Crystal record: Lu3NiGa2InGe2 (Amm2)

This crystal was derived from Sc3NiGa2Al3 (P-62m; itself a constructed crystal) by replacing Sc by Lu, then replacing Al by Ge, then replacing 33.3% of the Ge by In in an ordered pattern.

Method
r2SCAN: meta-GGA DFT (VASP), gave the structure
HSE06: hybrid DFT (VASP), at the r2SCAN geometry
PBEsol: plane-wave DFT (GPAW), relaxed for itself
PET-OMat-S: machine-learned potential, relaxed for itself

Computing times, on virtual CPUs of a shared Intel Xeon server
Method | k-points | One run
r2SCAN (VASP) | 6×6×8 | not given
r2SCAN (GPAW) | 6×6×8 | 7.6 min on 8 CPUs
PBEsol (GPAW) | 6×6×8 | 3.2 min on 8 CPUs
HSE06 (VASP) | 6×6×8 | not given
PET-OMat-S | n/a | under 1 s on 1 CPU
One run is the wall time to compute the 9-atom cell from scratch, at fixed geometry with those k-points, plus any analysis of its bands, orbitals and charges, which differs between methods. HSE06 (VASP) takes its exact exchange from every second k-point along each axis.

The properties listed below are for a state with no moment on Ni. HSE06 tends to make a metal's bands too wide and its moments too large, so a GGA is often nearer to measurement. The density of states is a broadened average over interpolated bands, and can be 20% or more from the value at the Fermi level itself.

Structure
The crystal is orthorhombic (Amm2). Its primitive cell in POSCAR format:
Lu3NiGa2InGe2
1.0
6.8847 0 0
-3.4423 6.0806 0
0 0 4.0963
In Ge Lu Ni Ga
1 2 3 1 2
Direct
0.7542 0 0.5
0.2453 0.2463 0.5
0.999 0.7537 0.5
0.3928 0 0
0.605 0.6016 0
0.0034 0.3984 0
0.0085 0 0
0.326 0.6602 0.5
0.6658 0.3398 0.5

Properties
Formation energy (eV/atom): r2SCAN gives −0.591, PBEsol gives −0.588, PET-OMat-S gives −0.550
Volume per atom (Å³): r2SCAN gives 19.05, PBEsol gives 18.63, PET-OMat-S gives 19.41
Bulk modulus (GPa): PET-OMat-S gives 76
Density of states within 0.4 eV of E_F (states/eV per atom): r2SCAN gives 0.39, HSE06 gives 0.31, PBEsol gives 0.42

It has no band gap in r2SCAN. It has none in HSE06 either.

Stability
At 0 K, PET-OMat-S finds no imaginary vibration in a supercell of 36 atoms. Its r2SCAN energy of mixing from Lu3NiGa2Ge3 and Lu3NiGa2In3 in the P-62m structure is +9 meV/atom.